Relaxed crystal structures

Hf3C2S2 (R-3m), relaxed in r2SCAN:
{"group": "R-3m", "cell": {"a": 3.384, "c": 34.498}, "sites": [["Hf", "3a", 0, 0, 0], ["Hf", "6c", 0, 0, 0.41], ["C", "6c", 0, 0, 0.2947], ["S", "6c", 0, 0, 0.1219]]}

Hf10AuC8S3 (C2/m), relaxed in r2SCAN:
{"group": "C2/m", "cell": {"a": 11.555, "b": 6.673, "c": 16.694, "beta": 95.34}, "sites": [["Hf", "2a", 0, 0, 0], ["Hf", "2b", 0, 0.5, 0], ["Hf", "4e", 0.25, 0.25, 0], ["C", "4i", 0.1775, 0, 0.0807], ["C", "4i", 0.6774, 0, 0.0804], ["C", "8j", 0.4275, 0.2497, 0.0805], ["Hf", "4i", 0.3544, 0, 0.1577], ["Hf", "4i", 0.8548, 0, 0.159], ["Hf", "8j", 0.6047, 0.2505, 0.1578], ["C", "4i", 0.0321, 0, 0.2417], ["C", "4i", 0.533, 0, 0.243], ["C", "8j", 0.2825, 0.2513, 0.2419], ["Hf", "4i", 0.2104, 0, 0.3167], ["Hf", "4i", 0.7075, 0, 0.3167], ["Hf", "8j", 0.4599, 0.2484, 0.3171], ["Au", "4i", 0.8902, 0, 0.4409], ["S", "4i", 0.3902, 0, 0.4132], ["S", "8j", 0.1391, 0.2488, 0.415]]}

Hf10AuC8S3 (C2/m), relaxed in r2SCAN:
{"group": "C2/m", "cell": {"a": 11.549, "b": 6.672, "c": 16.996, "beta": 83.18}, "sites": [["Hf", "2a", 0, 0, 0], ["Hf", "2b", 0, 0.5, 0], ["Hf", "4e", 0.25, 0.25, 0], ["C", "4i", 0.1527, 0, 0.0795], ["C", "4i", 0.6527, 0, 0.0794], ["C", "8j", 0.4029, 0.25, 0.0792], ["Hf", "4i", 0.3058, 0, 0.1559], ["Hf", "4i", 0.806, 0, 0.1565], ["Hf", "8j", 0.5563, 0.2504, 0.1553], ["C", "4i", 0.9578, 0, 0.2384], ["C", "4i", 0.4576, 0, 0.2392], ["C", "8j", 0.2088, 0.2499, 0.2383], ["Hf", "4i", 0.1112, 0, 0.3124], ["Hf", "4i", 0.6109, 0, 0.3121], ["Hf", "8j", 0.3629, 0.2497, 0.3122], ["Au", "4i", 0.7576, 0, 0.4344], ["S", "4i", 0.2618, 0, 0.4113], ["S", "8j", 0.5118, 0.2491, 0.4068]]}

Hf10CuC8S4 (P2/m), relaxed in r2SCAN:
{"group": "P2/m", "cell": {"a": 5.787, "b": 3.346, "c": 16.909, "beta": 96.06}, "sites": [["Hf", "1a", 0, 0, 0], ["Hf", "1e", 0.5, 0.5, 0], ["C", "2m", 0.3579, 0, 0.0794], ["C", "2n", 0.8579, 0.5, 0.0795], ["Hf", "2m", 0.7153, 0, 0.1559], ["Hf", "2n", 0.2143, 0.5, 0.1562], ["C", "2m", 0.074, 0, 0.2391], ["C", "2n", 0.5737, 0.5, 0.2387], ["Hf", "2m", 0.4316, 0, 0.3118], ["Hf", "2n", 0.9283, 0.5, 0.3131], ["S", "2m", 0.7957, 0, 0.4104], ["S", "2n", 0.2926, 0.5, 0.411], ["Cu", "1g", 0.5, 0, 0.5]]}

Hf6AgC4S4 (P2/m), relaxed in r2SCAN:
{"group": "P2/m", "cell": {"a": 5.868, "b": 3.389, "c": 12.35, "beta": 100.36}, "sites": [["Hf", "1a", 0, 0, 0], ["Hf", "1e", 0.5, 0.5, 0], ["C", "2m", 0.7085, 0, 0.1111], ["C", "2n", 0.2086, 0.5, 0.1107], ["Hf", "2m", 0.4128, 0, 0.2134], ["Hf", "2n", 0.9158, 0.5, 0.2143], ["S", "2m", 0.1276, 0, 0.3469], ["S", "2n", 0.6334, 0.5, 0.3469], ["Ag", "1g", 0.5, 0, 0.5]]}

AgHf4C2S4 (P2/m), relaxed in r2SCAN:
{"group": "P2/m", "cell": {"a": 5.955, "b": 3.444, "c": 9.565, "beta": 100.5}, "sites": [["C", "1a", 0, 0, 0], ["C", "1e", 0.5, 0.5, 0], ["Hf", "2m", 0.3744, 0, 0.1359], ["Hf", "2n", 0.8718, 0.5, 0.1367], ["S", "2m", 0.7594, 0, 0.3049], ["S", "2n", 0.2539, 0.5, 0.3049], ["Ag", "1g", 0.5, 0, 0.5]]}

Hf10PdC8S4 (P2/m), relaxed in r2SCAN:
{"group": "P2/m", "cell": {"a": 5.784, "b": 3.348, "c": 17.066, "beta": 95.92}, "sites": [["Hf", "1a", 0, 0, 0], ["Hf", "1e", 0.5, 0.5, 0], ["C", "2m", 0.3573, 0, 0.0787], ["C", "2n", 0.8574, 0.5, 0.0786], ["Hf", "2m", 0.7147, 0, 0.1543], ["Hf", "2n", 0.2137, 0.5, 0.1545], ["C", "2m", 0.0716, 0, 0.2367], ["C", "2n", 0.5727, 0.5, 0.2364], ["Hf", "2m", 0.4303, 0, 0.3084], ["Hf", "2n", 0.9272, 0.5, 0.3096], ["S", "2m", 0.7946, 0, 0.407], ["S", "2n", 0.2888, 0.5, 0.4064], ["Pd", "1g", 0.5, 0, 0.5]]}

Hf12AgC8S8 (R-3m), relaxed in r2SCAN:
{"group": "R-3m", "cell": {"a": 6.771, "c": 36.006}, "sites": [["Hf", "3a", 0, 0, 0], ["Hf", "9e", 0.5, 0, 0], ["C", "18h", 0.1668, 0.8332, 0.0372], ["C", "6c", 0, 0, 0.296], ["Hf", "6c", 0, 0, 0.4059], ["Hf", "18h", 0.8344, 0.1656, 0.0729], ["S", "6c", 0, 0, 0.1169], ["S", "18h", 0.5017, 0.4983, 0.117], ["Ag", "3b", 0, 0, 0.5]]}

Hf16AgC12S8 (P-3m1), relaxed in r2SCAN:
{"group": "P-3m1", "cell": {"a": 6.717, "c": 14.697}, "sites": [["C", "1a", 0, 0, 0], ["C", "3e", 0.5, 0, 0], ["Hf", "6i", 0.1668, 0.8332, 0.0895], ["Hf", "2d", "1/3", "2/3", 0.9109], ["C", "2d", "1/3", "2/3", 0.1822], ["C", "6i", 0.8335, 0.1665, 0.1822], ["Hf", "2c", 0, 0, 0.2682], ["Hf", "6i", 0.5011, 0.4989, 0.2691], ["S", "6i", 0.1685, 0.8315, 0.3782], ["S", "2d", "1/3", "2/3", 0.622], ["Ag", "1b", 0, 0, 0.5]]}

Hf16AgC12S8 (R-3m), relaxed in r2SCAN:
{"group": "R-3m", "cell": {"a": 6.717, "c": 44.785}, "sites": [["C", "3a", 0, 0, 0], ["C", "9e", 0.5, 0, 0], ["Hf", "18h", 0.1667, 0.8333, 0.0294], ["Hf", "6c", 0, 0, 0.3041], ["C", "6c", 0, 0, 0.393], ["C", "18h", 0.8337, 0.1663, 0.0598], ["Hf", "6c", 0, 0, 0.0884], ["Hf", "18h", 0.5007, 0.4993, 0.0882], ["S", "18h", 0.1665, 0.8335, 0.1242], ["S", "6c", 0, 0, 0.2095], ["Ag", "3b", 0, 0, 0.5]]}

Hf16AgC12S8 (R3m), relaxed in r2SCAN:
{"group": "R3m", "cell": {"a": 6.717, "c": 45.567}, "sites": [["C", "3a", 0, 0, 0], ["C", "9b", 0.5002, 0.4998, 0.0001], ["Hf", "9b", 0.1668, 0.8332, 0.0289], ["Hf", "9b", 0.8337, 0.1663, 0.9712], ["Hf", "3a", 0, 0, 0.3044], ["Hf", "3a", 0, 0, 0.6954], ["C", "3a", 0, 0, 0.3922], ["C", "3a", 0, 0, 0.608], ["C", "9b", 0.8337, 0.1663, 0.0588], ["C", "9b", 0.167, 0.833, 0.9413], ["Hf", "3a", 0, 0, 0.0867], ["Hf", "3a", 0, 0, 0.9128], ["Hf", "9b", 0.5011, 0.4989, 0.0867], ["Hf", "9b", 0.5015, 0.4985, 0.9133], ["S", "9b", 0.1693, 0.8307, 0.1221], ["S", "9b", 0.833, 0.167, 0.8781], ["S", "3a", 0, 0, 0.2117], ["S", "3a", 0, 0, 0.7886], ["Ag", "3a", 0, 0, 0.1593]]}

Hf16AgC12S8 (P2/m), relaxed in r2SCAN:
{"group": "P2/m", "cell": {"a": 5.82, "b": 3.361, "c": 29.052, "beta": 89.47}, "sites": [["Ag", "1a", 0, 0, 0], ["S", "2m", 0.683, 0, 0.0645], ["S", "2n", 0.1891, 0.5, 0.0645], ["Hf", "2m", 0.0163, 0, 0.1207], ["Hf", "2n", 0.519, 0.5, 0.1204], ["C", "2m", 0.3487, 0, 0.1634], ["C", "2n", 0.8491, 0.5, 0.1635], ["Hf", "2m", 0.6799, 0, 0.2111], ["Hf", "2n", 0.1805, 0.5, 0.2109], ["C", "2m", 0.0114, 0, 0.2556], ["C", "2n", 0.5115, 0.5, 0.2556], ["Hf", "2m", 0.3426, 0, 0.3014], ["Hf", "2n", 0.8428, 0.5, 0.3014], ["C", "2m", 0.6738, 0, 0.3476], ["C", "2n", 0.174, 0.5, 0.3475], ["Hf", "2m", 0.0051, 0, 0.3926], ["Hf", "2n", 0.5052, 0.5, 0.3926], ["S", "2m", 0.336, 0, 0.4467], ["S", "2n", 0.836, 0.5, 0.4467]]}
